Relaxed structures: HfSc3Zn2Al6

In HfSc3Zn2Al6, every Sc atom was replaced by Y, Zr or Lu. Each began in the structure of HfSc3Zn2Al6, and the atoms and the lattice relaxed within its symmetry.

HfSc3Zn2Al6 (R3m), relaxed in vdW-DF3-opt1 (Quantum ESPRESSO):
{"group": "R3m", "cell": {"a": 5.289, "c": 25.322}, "sites": [["Al", "9b", 0.0012, 0.5006, 0.7508], ["Al", "9b", 0.1669, 0.3339, 0.5824], ["Hf", "3a", 0, 0, 0.1877], ["Sc", "3a", 0, 0, 0.3123], ["Sc", "3a", 0, 0, 0.6877], ["Sc", "3a", 0, 0, 0.8126], ["Zn", "3a", 0, 0, 0], ["Zn", "3a", 0, 0, 0.5]]}

Y3HfZn2Al6 (R3m), relaxed in PBEsol (VASP):
{"group": "R3m", "cell": {"a": 5.439, "c": 26.23}, "sites": [["Al", "9b", 0.0005, 0.5002, 0.7522], ["Al", "9b", 0.1679, 0.3358, 0.581], ["Hf", "3a", 0, 0, 0.8124], ["Y", "3a", 0, 0, 0.1874], ["Y", "3a", 0, 0, 0.3124], ["Y", "3a", 0, 0, 0.6882], ["Zn", "3a", 0, 0, 0.0002], ["Zn", "3a", 0, 0, 0.4998]]}

HfZr3Zn2Al6 (R3m), relaxed in PBEsol (VASP):
{"group": "R3m", "cell": {"a": 5.271, "c": 25.285}, "sites": [["Al", "9b", 0.1667, 0.3334, 0.0835], ["Al", "9b", 0.1667, 0.3335, 0.5832], ["Hf", "3a", 0, 0, 0.812], ["Zn", "3a", 0, 0, 0.0001], ["Zn", "3a", 0, 0, 0.4999], ["Zr", "3a", 0, 0, 0.1876], ["Zr", "3a", 0, 0, 0.3122], ["Zr", "3a", 0, 0, 0.6881]]}

HfZr3Zn2Al6 (R3m), relaxed in vdW-DF3-opt1 (Quantum ESPRESSO):
{"group": "R3m", "cell": {"a": 5.267, "c": 25.287}, "sites": [["Al", "9b", 0.0001, 0.5001, 0.2498], ["Al", "9b", 0.0002, 0.5001, 0.7502], ["Hf", "3a", 0, 0, 0.188], ["Zn", "3a", 0, 0, 0.5001], ["Zn", "3a", 0, 0, 0.9999], ["Zr", "3a", 0, 0, 0.3119], ["Zr", "3a", 0, 0, 0.6878], ["Zr", "3a", 0, 0, 0.8124]]}

Lu3HfZn2Al6 (R3m), relaxed in PBEsol (VASP):
{"group": "R3m", "cell": {"a": 5.375, "c": 25.834}, "sites": [["Al", "9b", 0.0007, 0.5004, 0.7517], ["Al", "9b", 0.1676, 0.3352, 0.5816], ["Hf", "3a", 0, 0, 0.8125], ["Lu", "3a", 0, 0, 0.1872], ["Lu", "3a", 0, 0, 0.3122], ["Lu", "3a", 0, 0, 0.6882], ["Zn", "3a", 0, 0, 0.0001], ["Zn", "3a", 0, 0, 0.4999]]}

Y3HfZn2Al6 (R3m), held on the lattice of HfSc3Zn2Al6, relaxed in r2SCAN (VASP):
{"group": "R3m", "cell": {"a": 5.317, "c": 25.491}, "sites": [["Al", "9b", 0.0026, 0.5013, 0.7523], ["Al", "9b", 0.167, 0.334, 0.5811], ["Hf", "3a", 0, 0, 0.1877], ["Y", "3a", 0, 0, 0.3125], ["Y", "3a", 0, 0, 0.6876], ["Y", "3a", 0, 0, 0.8119], ["Zn", "3a", 0, 0, 0.5002], ["Zn", "3a", 0, 0, 0.9998]]}

Y3HfZn2Al6 (R3m), held on the lattice of HfSc3Zn2Al6, relaxed in PBEsol (VASP):
{"group": "R3m", "cell": {"a": 5.298, "c": 25.352}, "sites": [["Al", "9b", 0.0023, 0.5012, 0.7521], ["Al", "9b", 0.167, 0.334, 0.5813], ["Hf", "3a", 0, 0, 0.1878], ["Y", "3a", 0, 0, 0.3123], ["Y", "3a", 0, 0, 0.6876], ["Y", "3a", 0, 0, 0.812], ["Zn", "3a", 0, 0, 0.5001], ["Zn", "3a", 0, 0, 0.9999]]}
